Relaxed crystal structures

Sr2MnWO6 (P21/c), relaxed in r2SCAN+U:
{"group": "P2_1/c", "cell": {"a": 5.679, "b": 5.695, "c": 9.834, "beta": 125.37}, "sites": [["Sr", "4e", 0.2446, 0.0281, 0.7494], ["Mn", "2a", 0, 0, 0], ["W", "2d", 0.5, 0, 0.5], ["O", "4e", 0.2012, 0.2039, 0.4675], ["O", "4e", 0.264, 0.7321, 0.4653], ["O", "4e", 0.329, 0.0135, 0.2648]]}
